Relaxed crystal structures

GaReI6 (P6322), relaxed in r2SCAN+rVV10:
{"group": "P6_322", "cell": {"a": 7.028, "c": 14.454}, "sites": [["Ga", "2c", "1/3", "2/3", 0.25], ["Re", "2b", 0, 0, 0.25], ["I", "12i", 0.0095, 0.32, 0.3581]]}

GaReI6 (R3m), relaxed in r2SCAN+rVV10:
{"group": "R3m", "cell": {"a": 16.714, "c": 12.913}, "sites": [["Re", "9b", 0.0496, -0.0496, 0], ["Ga", "9b", 0.1671, -0.1671, 0.1836], ["I", "9b", 0.0697, -0.0697, -0.1966], ["I", "9b", 0.0747, -0.0747, 0.2135], ["I", "9b", 0.1545, -0.1545, -0.0131], ["I", "9b", -0.1088, 0.1088, 0.0079], ["I", "18c", 0.3314, -0.076, 0.2415]]}

GaReI6 (P-1), relaxed in r2SCAN+rVV10:
{"group": "P-1", "cell": {"a": 8.014, "b": 8.003, "c": 11.99, "alpha": 66.3, "beta": 78.58, "gamma": 66.27}, "sites": [["Re", "2i", -0.0178, -0.1213, 0.085], ["Ga", "2i", -0.2189, 0.0457, 0.3743], ["I", "2i", 0.1101, -0.0986, 0.2742], ["I", "2i", -0.3537, 0.016, 0.201], ["I", "2i", 0.2941, -0.4113, 0.0979], ["I", "2i", -0.1921, -0.2782, 0.0173], ["I", "2i", -0.3107, 0.3848, 0.3707], ["I", "2i", -0.241, -0.2174, 0.5745]]}

GaReI6 (P-1), relaxed in r2SCAN+rVV10:
{"group": "P-1", "cell": {"a": 6.611, "b": 14.455, "c": 6.459, "alpha": 93.17, "beta": 90.86, "gamma": 91.78}, "sites": [["Re", "2i", 0.0055, 0.0521, 0.1997], ["Ga", "2i", 0.0153, 0.3262, 0.2402], ["I", "2i", 0.2658, -0.0739, 0.0908], ["I", "2i", 0.2285, 0.066, 0.5753], ["I", "2i", 0.247, 0.1961, 0.0701], ["I", "2i", -0.2086, 0.1962, 0.4117], ["I", "2i", 0.2493, 0.4159, 0.4907], ["I", "2i", -0.2169, 0.3919, -0.0206]]}

GaI3 (P6322), no spin, relaxed in r2SCAN+rVV10:
{"group": "P6_322", "cell": {"a": 6.962, "c": 14.73}, "sites": [["Ga", "2c", "1/3", "2/3", 0.25], ["Ga", "2b", 0, 0, 0.25], ["I", "12i", 0.017, 0.3335, 0.3598]]}

GaReI6 (P21/m), relaxed in r2SCAN+rVV10:
{"group": "P2_1/m", "cell": {"a": 9.092, "b": 11.37, "c": 20.11, "beta": 99.97}, "sites": [["Re", "2e", -0.0053, 0.25, 0.1655], ["Re", "4f", -0.1007, 0.1417, 0.0608], ["Ga", "2e", 0.3881, 0.25, 0.3014], ["Ga", "2e", 0.9487, 0.75, 0.287], ["Ga", "2e", 0.917, 0.75, 0.459], ["I", "2e", 0.304, 0.25, 0.1661], ["I", "2e", -0.2402, 0.25, 0.2255], ["I", "2e", -0.2084, 0.25, -0.0607], ["I", "4f", 0.1562, 0.0904, 0.011], ["I", "4f", -0.3738, 0.0868, 0.0756], ["I", "4f", 0.0151, 0.0106, 0.1723], ["I", "2e", 0.1132, 0.25, 0.3157], ["I", "4f", 0.5111, 0.0582, 0.3372], ["I", "4f", 0.931, 0.5727, 0.3723], ["I", "2e", 0.7193, 0.75, 0.1983], ["I", "2e", 0.2142, 0.75, 0.2675], ["I", "2e", 0.6645, 0.75, 0.4914], ["I", "2e", 0.1564, 0.75, 0.5411]]}

GaReI6 (P-1), relaxed in r2SCAN+rVV10:
{"group": "P-1", "cell": {"a": 10.779, "b": 11.361, "c": 17.225, "alpha": 77.57, "beta": 97.98, "gamma": 91.2}, "sites": [["Re", "2i", -0.2421, 0.2123, 0.0982], ["Re", "2i", -0.1538, 0.1392, -0.0053], ["Re", "2i", -0.1527, 0.3567, -0.0049], ["Ga", "2i", -0.0155, 0.5403, 0.3902], ["Ga", "2i", 0.4648, 0.2583, 0.384], ["Ga", "2i", 0.5203, 0.1943, 0.6047], ["I", "2i", -0.0993, 0.1637, 0.2365], ["I", "2i", -0.4831, 0.2217, 0.0671], ["I", "2i", -0.0425, 0.2878, -0.1229], ["I", "2i", 0.0805, 0.0653, 0.0757], ["I", "2i", 0.0824, 0.387, 0.0738], ["I", "2i", -0.3544, 0.1173, -0.1077], ["I", "2i", -0.3517, 0.4396, -0.109], ["I", "2i", -0.253, -0.0344, 0.1062], ["I", "2i", -0.2466, 0.452, 0.1092], ["I", "2i", 0.0949, 0.425, 0.3126], ["I", "2i", -0.1551, 0.7093, 0.312], ["I", "2i", 0.1336, 0.6159, 0.5066], ["I", "2i", 0.5921, 0.4159, 0.3066], ["I", "2i", 0.3009, 0.1536, 0.306], ["I", "2i", 0.6787, 0.3109, 0.6753], ["I", "2i", 0.3939, 0.0419, 0.6878], ["I", "2i", 0.6298, 0.1157, 0.4941], ["I", "2i", 0.3627, 0.3415, 0.4947]]}

GaReI6 (P-1), relaxed in r2SCAN+rVV10:
{"group": "P-1", "cell": {"a": 9.092, "b": 11.571, "c": 19.519, "alpha": 102.04, "beta": 97.82, "gamma": 89.06}, "sites": [["Re", "2i", 0.335, 0.2736, 0.0742], ["Re", "2i", 0.1056, 0.1687, 0.0729], ["Re", "2i", 0.1057, 0.3833, 0.0739], ["Ga", "2i", 0.606, 0.8247, 0.2761], ["Ga", "2i", 0.2718, 0.9126, 0.3541], ["Ga", "2i", 0.6645, 0.4517, 0.4623], ["I", "2i", 0.4149, 0.2316, -0.0524], ["I", "2i", 0.4763, 0.3085, 0.2011], ["I", "2i", -0.1665, 0.2773, 0.0668], ["I", "2i", 0.043, 0.0658, -0.0683], ["I", "2i", 0.0464, 0.3864, -0.068], ["I", "2i", 0.1038, 0.1665, 0.2073], ["I", "2i", 0.1049, 0.4806, 0.2089], ["I", "2i", 0.3597, 0.0356, 0.0716], ["I", "2i", 0.3604, 0.5109, 0.0758], ["I", "2i", 0.7599, -0.0161, 0.2517], ["I", "2i", 0.6904, 0.6176, 0.2439], ["I", "2i", 0.0861, 0.7705, 0.3731], ["I", "2i", 0.221, 0.1262, 0.3944], ["I", "2i", 0.3217, 0.8437, 0.2196], ["I", "2i", 0.5484, 0.8712, 0.4102], ["I", "2i", 0.8479, 0.6068, 0.4576], ["I", "2i", 0.7102, 0.2419, 0.4103], ["I", "2i", 0.3972, 0.5129, 0.4046]]}

GaReI6 (P-1), relaxed in r2SCAN+rVV10:
{"group": "P-1", "cell": {"a": 11.35, "b": 11.372, "c": 18.427, "alpha": 96.18, "beta": 74.97, "gamma": 119.62}, "sites": [["Re", "2i", -0.222, -0.0982, 0.0763], ["Re", "2i", -0.4389, -0.0978, 0.0759], ["Re", "2i", -0.4378, -0.3136, 0.0754], ["Ga", "2i", -0.0887, 0.5016, 0.2555], ["Ga", "2i", -0.4366, 0.3415, 0.3728], ["Ga", "2i", 0.0506, 0.1206, 0.4257], ["I", "2i", -0.2054, 0.1501, 0.0722], ["I", "2i", -0.2035, -0.331, 0.0715], ["I", "2i", -0.6853, -0.329, 0.0728], ["I", "2i", -0.2166, -0.0701, 0.2195], ["I", "2i", -0.5364, -0.0687, 0.2188], ["I", "2i", -0.5346, -0.3899, 0.218], ["I", "2i", -0.085, -0.0559, -0.0734], ["I", "2i", -0.4088, -0.0557, -0.0735], ["I", "2i", -0.4086, -0.3797, -0.0737], ["I", "2i", -0.3434, 0.3652, 0.2243], ["I", "2i", 0.0299, 0.3624, 0.2217], ["I", "2i", 0.0297, 0.7445, 0.2178], ["I", "2i", -0.5134, 0.1106, 0.4191], ["I", "2i", -0.576, 0.4641, 0.4085], ["I", "2i", -0.1887, 0.4985, 0.4044], ["I", "2i", -0.0599, 0.2681, 0.4523], ["I", "2i", 0.201, 0.1279, 0.298], ["I", "2i", -0.1513, -0.135, 0.4551]]}

GaReI6 (P-1), relaxed in r2SCAN+rVV10:
{"group": "P-1", "cell": {"a": 9.217, "b": 11.384, "c": 19.706, "alpha": 74.35, "beta": 82.63, "gamma": 89.61}, "sites": [["Re", "2i", 0.2994, 0.2173, 0.0666], ["Re", "2i", 0.072, 0.1075, 0.0722], ["Re", "2i", 0.0722, 0.3248, 0.0724], ["Ga", "2i", 0.4364, 0.6031, 0.2868], ["Ga", "2i", 0.06, 0.5907, 0.3677], ["Ga", "2i", 0.4679, 0.0728, 0.4128], ["I", "2i", 0.4383, 0.2784, -0.0628], ["I", "2i", 0.3867, 0.1569, 0.1896], ["I", "2i", -0.1955, 0.2171, 0.074], ["I", "2i", 0.0774, 0.1223, -0.07], ["I", "2i", 0.0777, 0.4422, -0.0697], ["I", "2i", 0.0135, -0.0069, 0.2088], ["I", "2i", 0.0136, 0.3134, 0.2088], ["I", "2i", 0.322, -0.0243, 0.0665], ["I", "2i", 0.3228, 0.4584, 0.0675], ["I", "2i", 0.568, -0.2001, 0.2736], ["I", "2i", 0.5649, 0.4348, 0.2488], ["I", "2i", -0.1153, 0.4142, 0.3902], ["I", "2i", -0.0253, -0.2259, 0.4055], ["I", "2i", 0.1822, 0.6469, 0.2318], ["I", "2i", 0.3093, 0.5151, 0.4217], ["I", "2i", 0.2163, 0.1411, 0.3923], ["I", "2i", 0.6882, 0.0959, 0.3215], ["I", "2i", 0.4519, -0.1649, 0.4855]]}

GaReI6 (P-1), relaxed in r2SCAN+rVV10:
{"group": "P-1", "cell": {"a": 8.632, "b": 11.641, "c": 20.688, "alpha": 78.83, "beta": 96.64, "gamma": 89.5}, "sites": [["Re", "2i", 0.3435, 0.2231, 0.0753], ["Re", "2i", 0.1021, 0.1195, 0.0701], ["Re", "2i", 0.1015, 0.3329, 0.0703], ["Ga", "2i", 0.8162, 0.6534, 0.2854], ["Ga", "2i", 0.1953, 0.5498, 0.3799], ["Ga", "2i", 0.0302, 0.0633, 0.4164], ["I", "2i", 0.4246, 0.2651, -0.0449], ["I", "2i", 0.4784, 0.1821, 0.1969], ["I", "2i", -0.1833, 0.2323, 0.0568], ["I", "2i", 0.0554, 0.1091, -0.063], ["I", "2i", 0.055, 0.4332, -0.063], ["I", "2i", 0.0796, 0.03, 0.1949], ["I", "2i", 0.0808, 0.3365, 0.1955], ["I", "2i", 0.3723, -0.0129, 0.0771], ["I", "2i", 0.3702, 0.4586, 0.0756], ["I", "2i", 0.6537, 0.5178, 0.2287], ["I", "2i", 0.7036, 0.8538, 0.2795], ["I", "2i", 0.1123, 0.669, 0.2558], ["I", "2i", 0.2944, 0.3485, 0.3785], ["I", "2i", 0.3604, 0.6643, 0.4493], ["I", "2i", 0.8994, 0.5389, 0.4105], ["I", "2i", 0.8202, 0.1933, 0.3452], ["I", "2i", 0.2819, 0.0161, 0.3774], ["I", "2i", 1.0972, 0.1372, 0.5306]]}

GaReI6 (P-1), relaxed in r2SCAN+rVV10:
{"group": "P-1", "cell": {"a": 9.128, "b": 11.483, "c": 18.812, "alpha": 83.95, "beta": 88.58, "gamma": 89.45}, "sites": [["Re", "2i", 0.307, 0.2362, 0.0776], ["Re", "2i", 0.0792, 0.1296, 0.0758], ["Re", "2i", 0.0785, 0.3456, 0.0763], ["Ga", "2i", 0.4808, 0.7366, 0.2635], ["Ga", "2i", 0.5876, 0.4886, 0.3788], ["Ga", "2i", -0.1278, -0.0477, 0.4384], ["I", "2i", 0.4356, 0.2585, -0.0487], ["I", "2i", 0.4034, 0.2147, 0.206], ["I", "2i", -0.19, 0.2403, 0.0687], ["I", "2i", 0.0674, 0.1027, -0.0675], ["I", "2i", 0.0687, 0.4204, -0.0678], ["I", "2i", 0.0319, 0.0544, 0.2118], ["I", "2i", 0.0304, 0.3717, 0.2129], ["I", "2i", 0.3322, -0.0019, 0.0763], ["I", "2i", 0.3314, 0.4749, 0.0772], ["I", "2i", 0.2299, 0.7125, 0.2181], ["I", "2i", 0.6352, 0.9103, 0.2268], ["I", "2i", 0.6387, 0.5439, 0.2398], ["I", "2i", 0.3658, 0.36, 0.3965], ["I", "2i", 0.8225, 0.4254, 0.436], ["I", "2i", 0.4868, 0.7005, 0.4056], ["I", "2i", -0.352, 0.0733, 0.4131], ["I", "2i", -0.0582, -0.2298, 0.3849], ["I", "2i", 0.1077, 0.0927, 0.419]]}

GaReI6 (P-1), relaxed in r2SCAN+rVV10:
{"group": "P-1", "cell": {"a": 10.171, "b": 13.618, "c": 15.631, "alpha": 111.44, "beta": 97.04, "gamma": 108.71}, "sites": [["Ga", "2i", 0.0777, 0.2845, 0.4758], ["Ga", "2i", 0.3578, 0.1165, 0.123], ["Ga", "2i", 0.4218, 0.2246, 0.582], ["Re", "2i", 0.0131, 0.3579, 0.9376], ["Re", "2i", 0.0189, 0.4848, 0.1156], ["Re", "2i", 0.2013, 0.5748, 0.0296], ["I", "2i", 0.0235, 0.2237, 0.6098], ["I", "2i", 0.0477, 0.4647, 0.2802], ["I", "2i", 0.0406, 0.1557, 0.8501], ["I", "2i", 0.1592, 0.188, 0.1651], ["I", "2i", 0.1365, 0.8065, 0.6677], ["I", "2i", 0.1743, 0.7406, 0.9776], ["I", "2i", 0.2028, 0.4478, 0.8485], ["I", "2i", 0.2148, 0.7093, 0.2149], ["I", "2i", 0.2128, 0.4952, 0.5247], ["I", "2i", 0.2498, 0.1754, 0.4165], ["I", "2i", 0.2402, 0.4154, 0.0848], ["I", "2i", 0.3146, 0.0883, 0.6516], ["I", "2i", 0.2955, 0.004, 0.9431], ["I", "2i", 0.3604, 0.7988, 0.47], ["I", "2i", 0.4032, 0.9981, 0.2105], ["I", "2i", 0.3996, 0.7083, 0.8119], ["I", "2i", 0.4833, 0.4354, 0.6933], ["I", "2i", 0.4941, 0.6802, 0.0719]]}
